Relaxed structures from a DFT study of these cases:
- a 2-atom Ni cluster on α-cristobalite SiO2(101) with 4.9 F per nm²
- a single Ni adatom on α-cristobalite SiO2(101) with 4.9 F per nm²
- a 3-atom Ni cluster on α-cristobalite SiO2(101) with 4.9 F per nm²
- a 4-atom Ni cluster on α-cristobalite SiO2(101) with 4.9 F per nm²
- a 5-atom Ni cluster on α-cristobalite SiO2(101) with 4.9 F per nm²
- a 6-atom Ni cluster on α-cristobalite SiO2(101) with 4.9 F per nm²

They can include metastable forms and reference structures, such as a clean host or a free molecule. Learned potentials proposed many of the starting structures, and made any amorphous part.

A slab (F8H8Ni2O56Si32, net moment 2 μB), relaxed in r2SCAN+rVV10 with the first 40 atoms held:
106
Lattice="12.8567 0 0 -2.0524 12.6918 0 0 0 26.7" pbc="T T F"
H 7.08 2.814 2
H 3.353 5.987 2
H -0.375 9.16 2
H 8.755 12.333 2
H 1.73 0.184 2.474
H 10.859 3.357 2.474
H 7.132 6.53 2.474
H 3.405 9.703 2.474
O 5.86 1.102 3.332
O 2.133 4.275 3.332
O 11.262 7.448 3.332
O 7.535 10.621 3.332
Si 6.589 2.542 3.355
Si 2.862 5.715 3.355
Si -0.866 8.888 3.355
Si 8.264 12.061 3.355
Si 2.254 0.294 3.843
O 9.267 0.518 3.774
Si 11.383 3.467 3.843
O 5.539 3.691 3.774
Si 7.656 6.64 3.843
O 1.812 6.864 3.774
Si 3.929 9.813 3.843
O 10.941 10.037 3.774
O 0 2.816 3.898
O 9.129 5.989 3.898
O 5.402 9.162 3.898
O 1.675 12.335 3.898
Si 5.232 0.017 4.345
O 2.383 1.84 4.29
Si 1.505 3.19 4.345
O 11.512 5.013 4.29
Si 10.634 6.363 4.345
O 7.785 8.186 4.29
Si 6.907 9.536 4.345
O 4.058 11.359 4.29
O 7.806 2.578 4.414
O 4.078 5.75 4.414
O 0.351 8.923 4.414
O 9.48 12.096 4.414
Si 9.097 1.72 4.835
Si 1.648 8.065 4.844
Si 10.779 11.241 4.849
O 10.413 2.658 4.866
Si 5.383 4.886 4.854
O 6.674 5.857 4.862
O 2.953 9.019 4.867
O -0.773 12.196 4.866
O 5.268 0.65 5.831
O 1.538 3.833 5.83
O 10.665 6.973 5.841
O 6.946 10.179 5.829
O 8.823 1.085 6.29
O 5.253 4.248 6.331
O 1.427 7.482 6.332
O 10.587 10.699 6.359
Si 4.719 0.383 7.321
O 0.244 2.12 7.295
Si 0.995 3.559 7.319
Si 10.134 6.703 7.347
O 5.636 8.47 7.286
Si 6.387 9.896 7.315
O 1.916 11.644 7.321
O 9.47 5.248 7.422
O 10.945 0.583 7.749
Si 9.468 1.27 7.75
O 3.675 1.54 7.732
O 9.103 7.89 7.727
O 5.342 11.051 7.736
Si 5.862 4.437 7.829
O -0.058 4.696 7.766
O 3.527 6.99 7.849
Si 2.06 7.642 7.811
O -0.212 10.209 7.945
Si -1.69 10.839 7.862
O 7.329 3.805 8.006
O 9.693 2.823 8.11
Si 12.41 1.014 8.223
O 5.911 6.012 8.166
O 2.181 9.194 8.237
Si 5.04 7.341 8.266
Si 1.314 10.542 8.326
O -1.586 12.397 8.334
O 5.928 0.416 8.388
O 2.204 3.582 8.383
O 11.38 6.818 8.386
O 7.592 9.916 8.387
Si 8.807 4.279 8.586
O 8.54 0.507 8.822
Si 3.529 2.753 8.787
O 4.827 3.69 8.828
Si -0.204 5.934 8.799
O 1.115 6.847 8.843
Si 8.903 9.073 8.797
Si 5.182 12.259 8.794
O 10.184 10.05 8.856
F 8.2 5.664 9.545
F 12.231 1.731 9.662
F 5.077 7.896 9.739
Ni 10.642 3.275 9.813
F 1.395 11.106 9.792
F 3.307 2.17 10.228
F 8.704 8.503 10.244
F 4.982 11.682 10.238
F -0.384 5.349 10.254
Ni 9.007 4.368 10.813

A slab (F8H8Ni2O56Si32, net moment 2 μB), relaxed in r2SCAN+rVV10 with the first 40 atoms held:
106
Lattice="12.8567 0 0 -2.0524 12.6918 0 0 0 26.7" pbc="T T F"
H 7.08 2.814 2
H 3.353 5.987 2
H -0.375 9.16 2
H 8.755 12.333 2
H 1.73 0.184 2.474
H 10.859 3.357 2.474
H 7.132 6.53 2.474
H 3.405 9.703 2.474
O 5.86 1.102 3.332
O 2.133 4.275 3.332
O 11.262 7.448 3.332
O 7.535 10.621 3.332
Si 6.589 2.542 3.355
Si 2.862 5.715 3.355
Si -0.866 8.888 3.355
Si 8.264 12.061 3.355
Si 2.254 0.294 3.843
O 9.267 0.518 3.774
Si 11.383 3.467 3.843
O 5.539 3.691 3.774
Si 7.656 6.64 3.843
O 1.812 6.864 3.774
Si 3.929 9.813 3.843
O 10.941 10.037 3.774
O 0 2.816 3.898
O 9.129 5.989 3.898
O 5.402 9.162 3.898
O 1.675 12.335 3.898
Si 5.232 0.017 4.345
O 2.383 1.84 4.29
Si 1.505 3.19 4.345
O 11.512 5.013 4.29
Si 10.634 6.363 4.345
O 7.785 8.186 4.29
Si 6.907 9.536 4.345
O 4.058 11.359 4.29
O 7.806 2.578 4.414
O 4.078 5.75 4.414
O 0.351 8.923 4.414
O 9.48 12.096 4.414
Si 9.103 1.72 4.844
Si 5.375 4.891 4.848
Si 1.649 8.065 4.846
Si 10.779 11.238 4.846
O 10.408 2.671 4.868
O 6.679 5.847 4.866
O 2.954 9.021 4.866
O -0.772 12.191 4.865
O 5.266 0.669 5.821
O 1.541 3.82 5.832
O 10.652 6.989 5.834
O 6.936 10.161 5.838
O 8.894 1.128 6.334
O 5.175 4.297 6.336
O 1.46 7.468 6.33
O 10.575 10.65 6.332
Si 4.798 0.357 7.331
O 0.358 2.015 7.291
Si 1.023 3.486 7.324
O 9.412 5.232 7.316
Si 10.121 6.69 7.331
Si 6.444 9.843 7.337
O 5.766 8.385 7.359
O 2.113 11.566 7.352
O -0.089 10.165 7.739
O 11.051 0.63 7.786
Si 9.568 1.256 7.797
O 3.707 1.441 7.803
O 7.281 3.757 7.847
Si 5.806 4.409 7.822
O -0.056 4.597 7.774
O 3.579 6.944 7.837
Si 2.092 7.576 7.815
O 9.057 7.819 7.771
Si -1.595 10.738 7.796
O 5.366 10.947 7.807
O 6.08 0.461 8.311
Si 12.55 0.944 8.305
O 9.649 2.784 8.287
Si 8.775 4.137 8.307
O 5.949 5.948 8.286
Si 5.074 7.292 8.324
O 2.234 9.114 8.285
Si 1.387 10.478 8.29
O -1.512 12.273 8.291
O 2.256 3.547 8.363
O 11.367 6.709 8.357
O 7.718 9.956 8.356
O 8.681 0.339 8.815
Si 3.536 2.686 8.82
O 4.852 3.607 8.836
Si -0.202 5.845 8.792
O 1.126 6.756 8.805
Si 8.995 9.043 8.849
O 10.408 9.804 8.784
Si 5.227 12.207 8.806
F 12.569 1.599 9.73
F 8.779 4.717 9.766
F 5.053 7.872 9.783
F 1.327 11.049 9.753
Ni 8.061 11.585 9.755
F -0.42 5.308 10.247
F 8.728 8.38 10.241
F 3.303 2.145 10.27
F 4.913 11.723 10.259
Ni 9.001 11.571 11.615

A slab (F8H8Ni2O56Si32, net moment 2 μB), relaxed in r2SCAN+rVV10 with the first 40 atoms held:
106
Lattice="12.8567 0 0 -2.0524 12.6918 0 0 0 26.7" pbc="T T F"
H 7.08 2.814 2
H 3.353 5.987 2
H -0.375 9.16 2
H 8.755 12.333 2
H 1.73 0.184 2.474
H 10.859 3.357 2.474
H 7.132 6.53 2.474
H 3.405 9.703 2.474
O 5.86 1.102 3.332
O 2.133 4.275 3.332
O 11.262 7.448 3.332
O 7.535 10.621 3.332
Si 6.589 2.542 3.355
Si 2.862 5.715 3.355
Si -0.866 8.888 3.355
Si 8.264 12.061 3.355
Si 2.254 0.294 3.843
O 9.267 0.518 3.774
Si 11.383 3.467 3.843
O 5.539 3.691 3.774
Si 7.656 6.64 3.843
O 1.812 6.864 3.774
Si 3.929 9.813 3.843
O 10.941 10.037 3.774
O 0 2.816 3.898
O 9.129 5.989 3.898
O 5.402 9.162 3.898
O 1.675 12.335 3.898
Si 5.232 0.017 4.345
O 2.383 1.84 4.29
Si 1.505 3.19 4.345
O 11.512 5.013 4.29
Si 10.634 6.363 4.345
O 7.785 8.186 4.29
Si 6.907 9.536 4.345
O 4.058 11.359 4.29
O 7.806 2.578 4.414
O 4.078 5.75 4.414
O 0.351 8.923 4.414
O 9.48 12.096 4.414
Si 9.104 1.716 4.849
Si 5.376 4.892 4.847
Si 1.649 8.065 4.845
Si 10.778 11.238 4.845
O 10.406 2.672 4.865
O 6.679 5.848 4.864
O 2.953 9.02 4.865
O -0.774 12.191 4.865
O 5.253 0.65 5.832
O 1.539 3.833 5.827
O 10.667 7.008 5.827
O 6.94 10.163 5.834
O 8.916 1.109 6.336
O 5.178 4.302 6.335
O 1.446 7.474 6.331
O 10.575 10.645 6.33
Si 4.678 0.395 7.316
O 0.222 2.139 7.297
Si 0.967 3.571 7.313
O 9.298 5.346 7.288
Si 10.085 6.755 7.31
O 5.611 8.482 7.331
Si 6.371 9.905 7.318
O 1.884 11.653 7.327
O 3.648 1.564 7.718
O -0.075 4.736 7.709
O 9.067 7.943 7.704
O 5.332 11.086 7.694
Si 9.542 1.328 7.816
Si 5.772 4.469 7.831
Si 2.041 7.64 7.825
Si -1.677 10.82 7.821
O 10.996 0.645 7.915
O 7.238 3.806 7.925
O 3.509 6.975 7.911
O -0.215 10.14 7.903
O 9.666 2.899 8.127
O 5.916 6.028 8.23
O 2.194 9.198 8.224
O -1.508 12.378 8.204
Si 12.514 1.022 8.313
Si 8.752 4.212 8.295
Si 5.017 7.356 8.321
Si 1.292 10.525 8.314
O 5.898 0.434 8.379
O 2.171 3.608 8.386
O 11.288 6.764 8.385
O 7.57 9.96 8.395
O 8.515 0.538 8.828
Si 3.477 2.761 8.794
O 4.774 3.709 8.838
Si -0.254 5.926 8.787
O 1.039 6.884 8.832
Si 8.89 9.122 8.793
O 10.179 10.081 8.841
Si 5.143 12.269 8.764
F -0.225 1.59 9.769
F 8.841 4.783 9.753
F 5.065 7.918 9.787
F 1.343 11.085 9.781
F 3.271 2.153 10.221
F -0.451 5.323 10.218
F 8.688 8.506 10.218
F 4.987 11.686 10.21
Ni 9.155 1.084 10.697
Ni 10.011 2.38 12.071

A slab (F8H8Ni2O56Si32, net moment 2 μB), relaxed in r2SCAN+rVV10 with the first 40 atoms held:
106
Lattice="12.8567 0 0 -2.0524 12.6918 0 0 0 26.7" pbc="T T F"
H 7.08 2.814 2
H 3.353 5.987 2
H -0.375 9.16 2
H 8.755 12.333 2
H 1.73 0.184 2.474
H 10.859 3.357 2.474
H 7.132 6.53 2.474
H 3.405 9.703 2.474
O 5.86 1.102 3.332
O 2.133 4.275 3.332
O 11.262 7.448 3.332
O 7.535 10.621 3.332
Si 6.589 2.542 3.355
Si 2.862 5.715 3.355
Si -0.866 8.888 3.355
Si 8.264 12.061 3.355
Si 2.254 0.294 3.843
O 9.267 0.518 3.774
Si 11.383 3.467 3.843
O 5.539 3.691 3.774
Si 7.656 6.64 3.843
O 1.812 6.864 3.774
Si 3.929 9.813 3.843
O 10.941 10.037 3.774
O 0 2.816 3.898
O 9.129 5.989 3.898
O 5.402 9.162 3.898
O 1.675 12.335 3.898
Si 5.232 0.017 4.345
O 2.383 1.84 4.29
Si 1.505 3.19 4.345
O 11.512 5.013 4.29
Si 10.634 6.363 4.345
O 7.785 8.186 4.29
Si 6.907 9.536 4.345
O 4.058 11.359 4.29
O 7.806 2.578 4.414
O 4.078 5.75 4.414
O 0.351 8.923 4.414
O 9.48 12.096 4.414
O 10.402 2.67 4.848
Si 5.38 4.899 4.835
Si 1.646 8.062 4.847
Si 10.77 11.238 4.845
Si 9.103 1.706 4.862
O 6.681 5.849 4.866
O 2.952 9.017 4.867
O -0.772 12.183 4.864
O 1.574 3.869 5.809
O 10.706 7.028 5.814
O 6.907 10.161 5.836
O 5.244 0.587 5.87
O 8.895 1.108 6.339
O 5.216 4.312 6.338
O 1.445 7.445 6.325
O 10.509 10.662 6.327
Si 4.665 0.264 7.339
O 0.401 2.102 7.283
Si 1.057 3.563 7.302
O 9.158 5.531 7.269
Si 10.108 6.837 7.292
O 5.731 8.351 7.297
Si 6.357 9.852 7.318
O 1.856 11.543 7.353
O 11.037 0.728 7.721
O -0.042 4.65 7.746
O 9.177 8.081 7.676
O 5.209 10.891 7.746
O 3.651 1.443 7.765
Si 9.536 1.435 7.833
O 9.885 3.075 7.792
Si 5.81 4.447 7.825
Si 2.02 7.586 7.829
O -0.298 10.071 7.808
Si -1.719 10.835 7.805
O 7.32 3.799 7.933
O 3.52 6.985 7.896
Si 12.522 1.025 8.227
Si 8.889 4.253 8.188
O -1.485 12.382 8.185
O 2.319 3.64 8.322
O 5.877 5.957 8.344
Si 5.03 7.333 8.322
O 2.068 9.121 8.287
Si 1.177 10.449 8.332
O 11.298 6.694 8.37
O 7.549 9.966 8.395
O 5.879 0.24 8.456
Ni 7.022 1.887 8.486
Si 3.528 2.688 8.779
O 4.941 3.485 8.791
Si -0.253 5.853 8.796
O 1.062 6.773 8.833
Si 8.891 9.192 8.806
O 10.142 10.193 8.897
Si 4.684 11.624 9.102
Ni 8.637 0.815 9.717
F 12.517 1.592 9.699
F 9.014 4.649 9.703
F 3.564 10.703 9.721
F 5.066 7.952 9.764
F 1.01 11.052 9.772
F 3.282 2.177 10.236
F -0.485 5.277 10.232
F 8.696 8.505 10.2
O 5.742 11.982 10.203

A slab (F8H8Ni2O56Si32, net moment 2 μB), relaxed in PBEsol with the first 40 atoms held:
106
Lattice="12.8567 0 0 -2.0524 12.6918 0 0 0 26.7" pbc="T T F"
H 7.08 2.814 2
H 3.353 5.987 2
H -0.375 9.16 2
H 8.755 12.333 2
H 1.73 0.184 2.474
H 10.859 3.357 2.474
H 7.132 6.53 2.474
H 3.405 9.703 2.474
O 5.86 1.102 3.332
O 2.133 4.275 3.332
O 11.262 7.448 3.332
O 7.535 10.621 3.332
Si 6.589 2.542 3.355
Si 2.862 5.715 3.355
Si -0.866 8.888 3.355
Si 8.264 12.061 3.355
Si 2.254 0.294 3.843
O 9.267 0.518 3.774
Si 11.383 3.467 3.843
O 5.539 3.691 3.774
Si 7.656 6.64 3.843
O 1.812 6.864 3.774
Si 3.929 9.813 3.843
O 10.941 10.037 3.774
O 0 2.816 3.898
O 9.129 5.989 3.898
O 5.402 9.162 3.898
O 1.675 12.335 3.898
Si 5.232 0.017 4.345
O 2.383 1.84 4.29
Si 1.505 3.19 4.345
O 11.512 5.013 4.29
Si 10.634 6.363 4.345
O 7.785 8.186 4.29
Si 6.907 9.536 4.345
O 4.058 11.359 4.29
O 7.806 2.578 4.414
O 4.078 5.75 4.414
O 0.351 8.923 4.414
O 9.48 12.096 4.414
Si 9.1 1.719 4.847
O 10.419 2.661 4.883
Si 5.385 4.885 4.867
O 6.68 5.859 4.879
Si 1.651 8.064 4.856
O 2.959 9.021 4.883
Si 10.782 11.24 4.861
O -0.767 12.197 4.883
O 5.266 0.641 5.844
O 1.539 3.828 5.842
O 6.945 10.173 5.841
O 10.657 6.963 5.855
O 8.829 1.092 6.315
O 5.255 4.256 6.355
O 1.427 7.487 6.354
O 10.59 10.702 6.38
Si 4.723 0.387 7.346
O 0.241 2.123 7.333
Si 0.998 3.564 7.342
O 5.631 8.475 7.333
Si 6.39 9.902 7.338
Si 10.136 6.709 7.376
O 1.916 11.646 7.37
O 9.462 5.255 7.48
O 3.674 1.552 7.749
O 10.951 0.568 7.788
Si 9.476 1.273 7.784
O -0.06 4.708 7.783
Si 2.064 7.644 7.841
O 9.102 7.904 7.753
O 5.341 11.067 7.751
Si 5.867 4.443 7.862
O 3.531 6.972 7.88
Si -1.683 10.843 7.89
O 7.333 3.793 8.041
O -0.207 10.191 7.978
O 9.715 2.834 8.152
O 5.935 6.02 8.214
Si 12.416 1.013 8.273
Si 5.039 7.342 8.32
O 2.203 9.196 8.282
O 5.934 0.44 8.421
O 2.207 3.601 8.416
O 11.389 6.843 8.413
O 7.597 9.942 8.417
Si 1.317 10.539 8.381
O -1.558 12.402 8.373
Si 8.804 4.279 8.647
Si 3.531 2.759 8.821
Si -0.203 5.939 8.834
Si 8.905 9.086 8.835
Si 5.185 12.266 8.828
O 8.548 0.518 8.87
O 4.832 3.702 8.874
O 1.122 6.854 8.89
O 10.191 10.065 8.903
F 8.194 5.64 9.648
F 12.24 1.713 9.729
F 5.061 7.888 9.805
Ni 10.63 3.221 9.863
F 1.383 11.09 9.86
F 3.305 2.171 10.268
F -0.392 5.356 10.297
F 8.697 8.521 10.291
F 4.979 11.682 10.277
Ni 9.033 4.292 10.846

A slab (F8H8Ni2O56Si32, net moment 2 μB), relaxed in rev-vdW-DF2 with the first 40 atoms held:
106
Lattice="12.8567 0 0 -2.0524 12.6918 0 0 0 26.7" pbc="T T F"
H 7.08 2.814 2
H 3.353 5.987 2
H -0.375 9.16 2
H 8.755 12.333 2
H 1.73 0.184 2.474
H 10.859 3.357 2.474
H 7.132 6.53 2.474
H 3.405 9.703 2.474
O 5.86 1.102 3.332
O 2.133 4.275 3.332
O 11.262 7.448 3.332
O 7.535 10.621 3.332
Si 6.589 2.542 3.355
Si 2.862 5.715 3.355
Si -0.866 8.888 3.355
Si 8.264 12.061 3.355
Si 2.254 0.294 3.843
O 9.267 0.518 3.774
Si 11.383 3.467 3.843
O 5.539 3.691 3.774
Si 7.656 6.64 3.843
O 1.812 6.864 3.774
Si 3.929 9.813 3.843
O 10.941 10.037 3.774
O 0 2.816 3.898
O 9.129 5.989 3.898
O 5.402 9.162 3.898
O 1.675 12.335 3.898
Si 5.232 0.017 4.345
O 2.383 1.84 4.29
Si 1.505 3.19 4.345
O 11.512 5.013 4.29
Si 10.634 6.363 4.345
O 7.785 8.186 4.29
Si 6.907 9.536 4.345
O 4.058 11.359 4.29
O 7.806 2.578 4.414
O 4.078 5.75 4.414
O 0.351 8.923 4.414
O 9.48 12.096 4.414
Si 9.1 1.717 4.855
O 10.421 2.661 4.892
Si 5.383 4.882 4.871
O 6.682 5.856 4.889
Si 1.649 8.062 4.862
O 2.961 9.02 4.893
Si 10.78 11.236 4.865
O -0.766 12.197 4.893
O 5.269 0.657 5.842
O 1.54 3.838 5.843
O 6.948 10.19 5.838
O 10.654 6.969 5.857
O 8.828 1.087 6.325
O 5.235 4.232 6.353
O 1.417 7.472 6.358
O 10.579 10.67 6.376
Si 4.706 0.391 7.337
O 0.226 2.125 7.321
Si 0.983 3.571 7.34
O 5.634 8.461 7.296
Si 6.377 9.902 7.329
O 1.899 11.642 7.335
Si 10.125 6.707 7.377
O 9.48 5.233 7.484
O 3.647 1.553 7.741
O 5.308 11.054 7.745
O 10.956 0.543 7.802
Si 9.478 1.253 7.799
O -0.077 4.722 7.774
Si 2.071 7.632 7.84
O 9.072 7.891 7.753
Si 5.861 4.42 7.855
O 3.535 6.947 7.867
Si -1.679 10.813 7.883
O 7.331 3.764 8.018
O -0.202 10.148 7.965
O 9.724 2.812 8.189
O 5.946 6.004 8.19
Si 12.432 0.993 8.266
Si 5.05 7.328 8.295
O 2.229 9.193 8.264
O -1.532 12.382 8.337
O 5.91 0.435 8.427
O 2.187 3.605 8.426
O 11.377 6.859 8.421
O 7.577 9.943 8.422
Si 1.322 10.527 8.356
Si 8.794 4.259 8.644
Si 3.511 2.755 8.827
Si -0.212 5.95 8.836
Si 8.886 9.079 8.839
Si 5.16 12.252 8.832
O 8.534 0.493 8.875
O 4.823 3.691 8.88
O 1.122 6.858 8.9
O 10.184 10.051 8.902
F 8.183 5.634 9.626
F 12.287 1.672 9.737
F 5.079 7.89 9.78
F 1.388 11.098 9.835
Ni 10.604 3.204 9.958
F 3.285 2.152 10.273
F -0.411 5.35 10.296
F 8.676 8.508 10.298
F 4.948 11.655 10.28
Ni 8.933 4.243 10.89

A slab (F8H8Ni2O56Si32, net moment 2 μB), relaxed in PBEsol with the first 40 atoms held:
106
Lattice="12.8567 0 0 -2.0524 12.6918 0 0 0 26.7" pbc="T T F"
H 7.08 2.814 2
H 3.353 5.987 2
H -0.375 9.16 2
H 8.755 12.333 2
H 1.73 0.184 2.474
H 10.859 3.357 2.474
H 7.132 6.53 2.474
H 3.405 9.703 2.474
O 5.86 1.102 3.332
O 2.133 4.275 3.332
O 11.262 7.448 3.332
O 7.535 10.621 3.332
Si 6.589 2.542 3.355
Si 2.862 5.715 3.355
Si -0.866 8.888 3.355
Si 8.264 12.061 3.355
Si 2.254 0.294 3.843
O 9.267 0.518 3.774
Si 11.383 3.467 3.843
O 5.539 3.691 3.774
Si 7.656 6.64 3.843
O 1.812 6.864 3.774
Si 3.929 9.813 3.843
O 10.941 10.037 3.774
O 0 2.816 3.898
O 9.129 5.989 3.898
O 5.402 9.162 3.898
O 1.675 12.335 3.898
Si 5.232 0.017 4.345
O 2.383 1.84 4.29
Si 1.505 3.19 4.345
O 11.512 5.013 4.29
Si 10.634 6.363 4.345
O 7.785 8.186 4.29
Si 6.907 9.536 4.345
O 4.058 11.359 4.29
O 7.806 2.578 4.414
O 4.078 5.75 4.414
O 0.351 8.923 4.414
O 9.48 12.096 4.414
Si 9.106 1.718 4.858
O 10.414 2.674 4.885
Si 5.378 4.89 4.861
O 6.685 5.849 4.882
Si 1.652 8.063 4.859
O 2.959 9.023 4.882
Si 10.782 11.237 4.859
O -0.766 12.193 4.881
O 5.266 0.661 5.834
O 1.544 3.817 5.843
O 10.638 6.984 5.847
O 6.936 10.162 5.845
O 8.904 1.128 6.36
O 5.178 4.299 6.358
O 1.464 7.471 6.355
O 10.58 10.655 6.355
O 0.396 2.007 7.346
Si 4.844 0.365 7.367
Si 1.049 3.488 7.352
O 9.435 5.247 7.398
Si 10.135 6.715 7.37
O 5.774 8.377 7.388
Si 6.452 9.839 7.352
O 2.188 11.56 7.441
O -0.042 10.173 7.717
O 11.083 0.617 7.798
Si 9.596 1.249 7.824
O 3.736 1.438 7.848
Si 5.829 4.411 7.845
O -0.044 4.593 7.808
Si 2.111 7.569 7.844
O 9.081 7.853 7.827
Si -1.557 10.737 7.813
O 5.37 10.945 7.831
O 7.304 3.745 7.856
O 3.598 6.921 7.853
O 6.151 0.511 8.322
O 9.676 2.777 8.334
O 5.985 5.948 8.327
O 2.268 9.103 8.341
Si 1.414 10.471 8.345
O -1.467 12.269 8.336
Si 12.574 0.934 8.356
O 2.296 3.573 8.383
Si 8.789 4.131 8.367
O 11.411 6.746 8.372
Si 5.087 7.285 8.365
O 7.736 9.964 8.369
Si -0.184 5.848 8.827
O 10.487 9.786 8.828
Si 5.263 12.211 8.837
O 8.745 0.308 8.866
Si 3.563 2.694 8.861
O 4.89 3.61 8.886
O 1.162 6.744 8.855
Si 9.031 9.081 8.931
F 12.566 1.57 9.799
F 8.755 4.669 9.85
F 5.053 7.859 9.835
F 1.294 11.007 9.826
Ni 8.129 11.441 9.768
F 3.312 2.167 10.322
F -0.426 5.318 10.29
F 8.767 8.356 10.307
F 4.918 11.733 10.295
Ni 9.125 11.441 11.596

A slab (F8H8Ni2O56Si32, net moment 2 μB), relaxed in rev-vdW-DF2 with the first 40 atoms held:
106
Lattice="12.8567 0 0 -2.0524 12.6918 0 0 0 26.7" pbc="T T F"
H 7.08 2.814 2
H 3.353 5.987 2
H -0.375 9.16 2
H 8.755 12.333 2
H 1.73 0.184 2.474
H 10.859 3.357 2.474
H 7.132 6.53 2.474
H 3.405 9.703 2.474
O 5.86 1.102 3.332
O 2.133 4.275 3.332
O 11.262 7.448 3.332
O 7.535 10.621 3.332
Si 6.589 2.542 3.355
Si 2.862 5.715 3.355
Si -0.866 8.888 3.355
Si 8.264 12.061 3.355
Si 2.254 0.294 3.843
O 9.267 0.518 3.774
Si 11.383 3.467 3.843
O 5.539 3.691 3.774
Si 7.656 6.64 3.843
O 1.812 6.864 3.774
Si 3.929 9.813 3.843
O 10.941 10.037 3.774
O 0 2.816 3.898
O 9.129 5.989 3.898
O 5.402 9.162 3.898
O 1.675 12.335 3.898
Si 5.232 0.017 4.345
O 2.383 1.84 4.29
Si 1.505 3.19 4.345
O 11.512 5.013 4.29
Si 10.634 6.363 4.345
O 7.785 8.186 4.29
Si 6.907 9.536 4.345
O 4.058 11.359 4.29
O 7.806 2.578 4.414
O 4.078 5.75 4.414
O 0.351 8.923 4.414
O 9.48 12.096 4.414
Si 9.104 1.716 4.864
O 10.416 2.672 4.894
Si 5.377 4.887 4.867
O 6.687 5.848 4.892
Si 1.651 8.06 4.865
O 2.962 9.021 4.892
Si 10.78 11.234 4.866
O -0.765 12.192 4.892
O 5.264 0.674 5.833
O 1.541 3.828 5.843
O 10.657 6.995 5.845
O 6.939 10.166 5.851
O 8.885 1.113 6.36
O 5.166 4.283 6.36
O 1.45 7.454 6.356
O 10.566 10.634 6.358
Si 4.766 0.37 7.345
O 0.328 2.027 7.313
Si 1.003 3.505 7.341
O 9.398 5.235 7.34
Si 10.107 6.703 7.346
O 5.736 8.39 7.374
Si 6.421 9.857 7.355
O 2.071 11.572 7.365
O 11.042 0.583 7.834
Si 9.561 1.241 7.835
O 3.662 1.466 7.799
O -0.089 4.627 7.777
O 9.029 7.842 7.765
O -0.103 10.115 7.794
Si -1.604 10.731 7.834
O 5.33 10.972 7.808
O 7.281 3.721 7.884
Si 5.807 4.399 7.854
O 3.574 6.905 7.878
Si 2.09 7.569 7.85
Si 12.546 0.941 8.341
O 9.682 2.782 8.316
Si 8.779 4.128 8.347
O 5.978 5.948 8.314
O 2.264 9.117 8.312
Si 1.38 10.471 8.332
O -1.483 12.278 8.318
O 6.035 0.485 8.357
O 2.227 3.581 8.407
O 11.343 6.747 8.4
Si 5.074 7.286 8.362
O 7.679 9.973 8.414
Si -0.227 5.859 8.831
O 10.369 9.836 8.85
Si 5.192 12.22 8.841
O 8.65 0.358 8.873
Si 3.508 2.696 8.854
O 4.838 3.614 8.886
O 1.112 6.771 8.863
Si 8.961 9.04 8.885
F 12.56 1.588 9.784
F 8.779 4.71 9.82
F 5.06 7.868 9.835
F 1.332 11.045 9.808
Ni 8.057 11.517 9.989
F 3.272 2.127 10.307
F -0.456 5.293 10.287
F 8.701 8.338 10.275
F 4.878 11.7 10.296
Ni 8.925 11.605 11.896

A slab (F8H8Ni3O56Si32, net moment 2 μB), relaxed in r2SCAN+rVV10 with the first 40 atoms held:
107
Lattice="12.8567 0 0 -2.0524 12.6918 0 0 0 26.7" pbc="T T F"
H 7.08 2.814 2
H 3.353 5.987 2
H -0.375 9.16 2
H 8.755 12.333 2
H 1.73 0.184 2.474
H 10.859 3.357 2.474
H 7.132 6.53 2.474
H 3.405 9.703 2.474
O 5.86 1.102 3.332
O 2.133 4.275 3.332
O 11.262 7.448 3.332
O 7.535 10.621 3.332
Si 6.589 2.542 3.355
Si 2.862 5.715 3.355
Si -0.866 8.888 3.355
Si 8.264 12.061 3.355
Si 2.254 0.294 3.843
O 9.267 0.518 3.774
Si 11.383 3.467 3.843
O 5.539 3.691 3.774
Si 7.656 6.64 3.843
O 1.812 6.864 3.774
Si 3.929 9.813 3.843
O 10.941 10.037 3.774
O 0 2.816 3.898
O 9.129 5.989 3.898
O 5.402 9.162 3.898
O 1.675 12.335 3.898
Si 5.232 0.017 4.345
O 2.383 1.84 4.29
Si 1.505 3.19 4.345
O 11.512 5.013 4.29
Si 10.634 6.363 4.345
O 7.785 8.186 4.29
Si 6.907 9.536 4.345
O 4.058 11.359 4.29
O 7.806 2.578 4.414
O 4.078 5.75 4.414
O 0.351 8.923 4.414
O 9.48 12.096 4.414
Si 9.104 1.72 4.847
Si 5.375 4.895 4.84
Si 1.648 8.063 4.848
Si 10.779 11.238 4.843
O 10.41 2.67 4.865
O 6.68 5.845 4.866
O 2.951 9.021 4.861
O -0.776 12.195 4.864
O 5.267 0.661 5.828
O 1.588 3.785 5.847
O 10.65 6.973 5.838
O 6.926 10.162 5.835
O 8.905 1.134 6.337
O 5.142 4.312 6.325
O 1.444 7.471 6.326
O 10.577 10.653 6.331
Si 4.672 0.403 7.299
O 0.135 2.208 7.335
Si 0.912 3.624 7.296
O 5.567 8.495 7.323
Si 6.345 9.91 7.318
O 1.824 11.696 7.287
O 9.328 5.358 7.421
Si 10.135 6.764 7.358
O -0.025 4.881 7.581
O 3.645 1.596 7.681
O 9.096 7.963 7.699
O 5.312 11.091 7.701
Si 9.462 1.318 7.843
Si 5.76 4.496 7.805
Si 2 7.671 7.829
Si -1.699 10.852 7.825
O 7.219 3.828 7.864
O 3.467 6.985 7.941
O -0.238 10.184 7.948
O 10.934 0.662 7.971
O 5.887 6.048 8.223
O 2.208 9.25 8.157
O -1.546 12.425 8.18
Si 12.453 1.049 8.314
O 9.588 2.867 8.258
Si 4.979 7.373 8.316
Si 1.287 10.554 8.29
O 5.854 0.416 8.395
Si 8.713 4.212 8.357
O 11.342 6.831 8.404
O 7.542 9.938 8.399
O 2.107 3.569 8.457
O 8.459 0.546 8.839
Si 3.496 2.757 8.776
O 4.753 3.741 8.825
Si 8.885 9.132 8.783
O 10.139 10.141 8.846
Si 5.126 12.272 8.783
O 0.965 7.023 8.86
Si -0.378 5.756 8.958
F 11.28 4.695 9.631
F 12.575 1.581 9.797
F 8.594 4.698 9.848
F 5.047 7.928 9.787
F 1.389 11.111 9.76
Ni 1.197 4.206 10.138
F 3.287 2.148 10.211
F 8.703 8.522 10.217
F 4.925 11.66 10.212
Ni 0.767 6.321 10.677
Ni -0.56 4.678 11.469
